Relaxed surfaces of AgGaTe2 (P-4m2)

Miller indices refer to the conventional cell with roughly a = 4.4 Å, c = 6.2 Å. A slab's termination, or an adsorbate's site, needn't be the most stable one. Unless it was free, the lattice is the bulk crystal's, which may come from another functional.

A (001) slab (4 Ag, 4 Ga and 8 Te atoms), relaxed in r2SCAN+rVV10:
16
Lattice="6.0893 0 0 0 6.0893 0 0 0 27.4191" pbc="T T F"
Ag 0 0 8.425
Te 1.786 1.786 8.888
Te 4.303 4.303 8.888
Ga 3.045 0 10.454
Ga 0 3.045 10.454
Te 4.669 1.421 12.02
Te 1.421 4.669 12.02
Ag 3.045 3.045 13.448
Ag 0 0 13.971
Te 1.624 1.624 15.399
Te 4.465 4.465 15.399
Ga 3.045 0 16.966
Ga 0 3.045 16.966
Te 4.831 1.259 18.531
Te 1.259 4.831 18.531
Ag 3.045 3.045 18.994

A (001) slab (2 Ag, 2 Ga and 4 Te atoms), relaxed in r2SCAN+rVV10 with the first 4 atoms held:
8
Lattice="4.3058 0 0 0 4.3058 0 0 0 25.7139" pbc="T T F"
Te 2.153 0 10.299
Ag 0 0 12.004
Te 0 2.153 13.71
Ga 2.153 2.153 15.259
Te 0 2.153 7.178
Ga 2.153 2.153 8.687
Te 2.153 0 16.882
Ag 0 0 18.381

A (113) slab (14 Ag, 14 Ga and 28 Te atoms), relaxed in r2SCAN+rVV10:
56
Lattice="6.0893 0 0 0 22.4324 0 0 0 26.7691" pbc="T T F"
Te 4.187 2.59 7.669
Te 1.42 13.388 7.778
Te 1.699 17.638 7.876
Te 4.743 6.701 7.975
Ag 5.957 0.78 8.22
Ga 2.642 15.424 8.702
Ga 5.659 4.504 8.751
Te 4.332 11.108 9.389
Ag 2.806 19.388 9.504
Ag 5.579 8.71 9.565
Te 1.705 22.027 9.612
Ga 6.066 13.012 9.897
Ga 3.002 1.896 9.959
Te 1.652 4.196 10.278
Te 4.739 15.345 10.262
Ag 3.469 6.479 10.398
Ag 0.5 17.525 10.354
Te 1.61 8.471 11.221
Te 4.793 19.609 11.285
Ga 3.054 10.67 11.625
Ga 0.049 21.849 11.722
Te 4.632 1.591 12.027
Te 1.497 12.764 12.083
Ag 6.07 3.907 12.432
Ag 3.109 14.955 12.421
Te 1.625 17.239 12.933
Te 4.55 6.096 12.97
Ga 0.113 8.146 13.385
Ga 3.175 19.363 13.385
Te 4.55 10.197 13.799
Te 1.625 21.486 13.836
Ag 3.109 1.338 14.349
Ag 6.07 12.386 14.337
Te 1.497 3.529 14.686
Te 4.632 14.702 14.742
Ga 0.049 16.876 15.047
Ga 3.054 5.623 15.144
Te 1.61 7.822 15.548
Te 4.793 19.116 15.484
Ag 3.469 9.814 16.371
Ag 0.5 21.2 16.415
Te 4.739 0.948 16.507
Te 1.652 12.097 16.491
Ga 3.002 14.397 16.81
Ga 6.066 3.281 16.872
Ag 5.579 7.582 17.204
Te 1.705 16.698 17.157
Ag 2.806 19.337 17.265
Te 4.332 5.185 17.38
Ga 5.659 11.789 18.018
Ga 2.642 0.869 18.067
Ag 5.957 15.513 18.549
Te 4.743 9.592 18.794
Te 1.699 21.087 18.893
Te 1.42 2.904 18.991
Te 4.187 13.703 19.1
